Relaxed point defects in Be2SiGeAs4 (I-4)

Each is one defect in a periodic cell, named by the atoms that it adds and removes. Nearby atoms may have rearranged, and its site needn't be the most stable one. Unless it was free, the lattice is the bulk crystal's, which may come from another functional.

One interstitial H atom (As24Be12Ge6HSi6, charge +1), loosely relaxed in r2SCAN+rVV10:
49
Lattice="2.6759 -8.0276 -5.3583 2.6759 8.0276 -5.3583 8.0276 -2.6759 5.3583" pbc="T T T"
Ge 8.039 -0.029 -8.052
Be 5.333 -2.652 -8.013
Be 5.353 2.655 -8.025
As 6.621 -3.869 -6.656
As 4.027 -1.464 -6.656
As 9.39 -1.486 -6.679
As 6.672 1.435 -6.688
As 4.041 3.859 -6.672
Si 5.344 -5.377 -5.364
Be 8.021 -2.678 -5.351
Si 5.344 0.002 -5.363
Si 10.727 -0.047 -5.378
Be 8.014 2.648 -5.353
Si 5.344 5.325 -5.362
Be 2.671 -2.703 -5.344
Be 2.665 2.688 -5.336
Be 2.684 8.011 -5.348
As 6.832 -6.67 -4.065
As 6.771 -1.332 -4.053
As 9.274 1.277 -4.076
As 3.886 -4.085 -4.049
As 9.225 -4.018 -3.994
As 12.173 -1.324 -4.038
As 3.871 1.286 -4.046
As 6.817 4.037 -4.048
As 3.897 6.633 -4.049
Be 8.146 -0.19 -2.784
Be 8.026 -5.374 -2.66
Ge 5.337 -2.723 -2.682
Ge 10.713 -2.669 -2.653
Be 2.667 -0.021 -2.668
Ge 10.709 2.645 -2.668
Ge 5.263 2.75 -2.722
Be 8.021 5.332 -2.661
H 7.687 1.206 -2.263
As 9.343 -6.592 -1.319
As 6.709 -4.166 -1.315
As 3.974 -1.258 -1.336
As 9.343 -1.242 -1.266
As 1.366 1.193 -1.32
As 9.346 4.125 -1.32
As 6.583 1.384 -1.188
Si 8.021 -2.724 0.012
Be 5.327 -0.115 0.02
Si 8.057 2.758 0.09
As 9.488 -4.012 1.322
As 6.58 -1.414 1.325
As 9.483 1.377 1.336
Ge 8.03 -0.022 2.683

One interstitial H atom (As24Be12Ge6HSi6, charge -1), loosely relaxed in r2SCAN+rVV10:
49
Lattice="2.6759 -8.0276 -5.3583 2.6759 8.0276 -5.3583 8.0276 -2.6759 5.3583" pbc="T T T"
Be 5.343 -2.646 -7.954
As 6.705 1.495 -6.772
As 6.683 -3.899 -6.656
As 9.389 -1.469 -6.676
As 4.045 3.871 -6.677
As 4.17 -1.356 -6.55
Si 5.368 -5.36 -5.353
Be 2.741 -2.641 -5.375
Si 10.71 -0.017 -5.357
Be 8.027 2.658 -5.368
Si 5.357 5.334 -5.362
Be 8.054 -2.723 -5.331
Be 13.366 -2.694 -5.342
Be 2.662 2.687 -5.33
Si 5.615 0.263 -5.076
H 6.47 1.161 -4.165
As 3.898 -4.062 -4.056
As 3.888 6.626 -4.05
As 6.832 -6.666 -4.044
As 9.276 -4.065 -4.019
As 6.882 -1.414 -3.985
As 12.151 -1.325 -4.04
As 3.805 1.313 -4.008
As 9.231 1.267 -4.049
As 6.804 4.029 -4.049
Ge 5.355 -8.045 -2.71
Be 2.669 -5.359 -2.703
Be 8.048 -5.367 -2.654
Ge 5.371 -2.728 -2.673
Be 8.044 -0.052 -2.65
Ge 5.33 2.64 -2.686
Ge 10.7 2.645 -2.694
Be 8.019 5.336 -2.668
Ge 10.764 -2.723 -2.612
Be 2.655 -0.018 -2.64
As 9.369 -6.577 -1.298
As 6.747 -4.15 -1.286
As 4.005 -1.241 -1.319
As 9.374 -1.23 -1.298
As 1.361 1.201 -1.289
As 6.736 1.196 -1.317
As 9.336 4.105 -1.321
Si 8.055 -2.678 0.016
Be 5.37 -0.009 0.003
Si 8.031 2.651 0.02
As 9.501 -3.999 1.325
As 6.579 -1.387 1.323
As 9.505 1.386 1.345
Ge 8.044 -0.012 2.687
